Relaxed surfaces of Ca5Sn2 (Cccm)

Miller indices refer to the conventional cell with roughly a = 7.7 Å, b = 16.6 Å, c = 7.1 Å. A slab's termination, or an adsorbate's site, needn't be the most stable one. Unless it was free, the lattice is the bulk crystal's, which may come from another functional.

A (131) slab (30 Ca and 12 Sn atoms), relaxed in r2SCAN:
42
Lattice="10.4754 0 0 2.0241 11.4314 0 0 0 26.075" pbc="T T F"
Ca 9.381 8.572 7.713
Ca 4.47 3.474 7.994
Ca 4.172 11.281 8.097
Ca 9.54 2.056 8.152
Sn 11.838 10.079 8.862
Ca 1.779 6.039 9.04
Sn 6.703 9.682 9.054
Ca 6.871 6.437 9.444
Sn 1.794 2.795 9.538
Sn 7.004 3.125 9.652
Ca 7.127 0.026 9.906
Ca 3.763 8.671 10.564
Ca 4.031 1.078 11.002
Ca 9.702 4.512 11.013
Ca 10.171 8.228 11.337
Ca 4.469 4.73 11.362
Ca 10.316 0.521 11.479
Ca 6.932 9.367 12.164
Sn 1.789 6.247 12.701
Sn 7.051 6.275 12.785
Ca 7.286 2.664 12.859
Ca 1.959 2.997 13.216
Sn 4.218 10.817 13.291
Sn 9.479 10.845 13.374
Ca 4.336 7.726 13.911
Ca 9.404 5.14 14.596
Ca 4.776 0.932 14.713
Ca 11.573 8.865 14.738
Ca 10.018 1.149 15.062
Ca 5.214 4.583 15.073
Ca 7.505 8.421 15.511
Ca 2.117 5.635 16.169
Sn 2.241 2.536 16.423
Sn 7.45 2.866 16.537
Ca 4.398 10.655 16.631
Sn 4.565 7.41 17.021
Ca 9.489 11.054 17.035
Sn 9.906 7.014 17.213
Ca 10.18 3.605 17.923
Ca 7.097 5.812 17.978
Ca 4.774 2.188 18.081
Ca 1.887 8.52 18.362

A (111) slab (30 Ca and 12 Sn atoms), relaxed in r2SCAN with the first 18 atoms held:
42
Lattice="9.1684 0 0 3.2187 9.9686 0 0 0 29.8146" pbc="T T F"
Ca 9.376 8.059 12.083
Ca 0.326 0.333 12.338
Ca 2.406 5.166 12.493
Ca 5.742 7.408 12.748
Ca 3.516 1.487 13.704
Ca 5.95 4.021 13.661
Sn 6.835 0.988 14.214
Sn 8.439 5.965 14.222
Ca 9.494 2.877 14.83
Ca 11.574 7.709 14.985
Sn 3.46 4.622 15.593
Sn 5.064 9.598 15.601
Ca 8.384 9.099 16.11
Ca 5.95 6.565 16.153
Ca 6.157 3.178 17.067
Ca 9.494 5.421 17.321
Ca 8.355 0.284 17.477
Ca 2.524 2.527 17.731
Ca 5.274 9.688 7.726
Ca 7.741 3.504 8.135
Ca 9.4 8.849 8.203
Sn 8.554 0.734 9.194
Sn 9.852 5.762 9.333
Ca 6.874 6.755 9.312
Ca 3.357 7.353 9.803
Ca 2.313 2.759 9.929
Sn 5.156 4.513 10.608
Sn 6.649 9.614 10.629
Ca 5.938 1.488 10.91
Ca 8.425 4.047 11.502
Ca 3.475 6.54 18.313
Ca 5.962 9.098 18.905
Sn 5.251 0.972 19.185
Sn 6.744 6.073 19.207
Ca 9.586 7.827 19.886
Ca 8.543 3.234 20.011
Ca 5.026 3.831 20.502
Sn 2.047 4.824 20.482
Sn 3.345 9.852 20.621
Ca 2.5 1.737 21.611
Ca 4.158 7.082 21.679
Ca 6.626 0.899 22.088

A (112) slab (40 Ca and 16 Sn atoms), relaxed in r2SCAN:
56
Lattice="9.1684 0 0 -2.7311 15.6638 0 0 0 26.8329" pbc="T T F"
Ca -0.294 12.223 7.836
Sn 0.499 9.064 7.899
Ca 5.39 3.922 8.04
Ca 6.93 0.058 8.108
Ca 0.293 2.492 8.222
Ca 3.085 10.716 8.163
Sn -1.89 15.073 8.466
Ca 3.087 7.191 8.741
Ca -0.379 6.244 8.934
Ca 6.66 9.035 9.137
Ca 3.504 0.751 9.291
Sn 2.374 13.503 9.317
Sn 2.478 4.229 9.668
Ca 5.617 12.891 9.803
Sn 6.672 2.481 10.55
Ca 5.585 5.7 11.107
Ca 0.813 9.485 11.063
Ca -0.328 13.372 11.182
Sn 4.103 8.838 11.344
Ca 0.206 0.64 11.504
Ca 0 4.124 11.693
Ca 3.216 11.837 11.863
Ca 3.033 15.445 12.033
Ca 3.532 2.691 12.366
Sn -0.888 7.097 12.39
Ca 6.734 10.251 12.603
Ca 2.411 6.523 12.739
Sn 5.75 13.605 13.026
Sn 0.687 11.772 13.807
Ca 6.757 3.19 14.094
Ca -0.296 15.125 14.23
Sn 0.888 2.616 14.443
Ca 5.636 7.022 14.467
Ca 3.404 9.932 14.8
Ca 3.221 13.54 14.97
Ca 0 5.589 15.139
Ca -0.206 9.073 15.329
Sn 5.066 0.874 15.489
Ca 3.584 4.013 15.726
Ca 6.765 12.005 15.651
Ca 8.355 0.228 15.77
Sn 2.497 7.231 16.283
Ca 0.82 12.486 17.03
Sn 6.691 5.484 17.164
Ca 5.665 8.962 17.542
Sn 4.063 11.873 17.516
Ca 2.508 0.677 17.696
Ca 0.379 3.469 17.899
Ca 6.081 2.522 18.092
Sn -0.841 10.304 18.367
Ca -0.293 7.221 18.611
Ca 2.238 9.655 18.724
Ca 3.352 14.66 18.67
Ca 3.779 5.79 18.793
Sn 8.669 0.649 18.933
Ca 6.732 13.154 18.997

A (110) slab (20 Ca and 8 Sn atoms), relaxed in r2SCAN:
28
Lattice="7.1213 0 0 0 9.1684 0 0 0 28.0408" pbc="T T F"
Ca 0 3.267 7.423
Sn 3.561 4.179 8.101
Ca 3.561 0.892 8.446
Ca 1.773 6.749 9.075
Ca 5.348 6.749 9.075
Sn 0 0.579 9.253
Ca 1.763 3.108 10.51
Ca 5.358 3.108 10.51
Sn 0 5.662 11.516
Ca 1.797 8.858 12.132
Ca 5.324 8.858 12.132
Ca 3.561 5.571 12.333
Sn 3.561 2.312 13.103
Ca 0 3.016 13.574
Ca 0 6.64 14.467
Sn 3.561 7.344 14.938
Ca 3.561 4.085 15.708
Ca 1.797 0.798 15.908
Ca 5.324 0.798 15.908
Sn 0 3.994 16.525
Ca 1.763 6.548 17.531
Ca 5.358 6.548 17.531
Sn 0 9.077 18.788
Ca 1.773 2.907 18.966
Ca 5.348 2.907 18.966
Ca 3.561 8.764 19.595
Sn 3.561 5.477 19.939
Ca 0 6.389 20.618
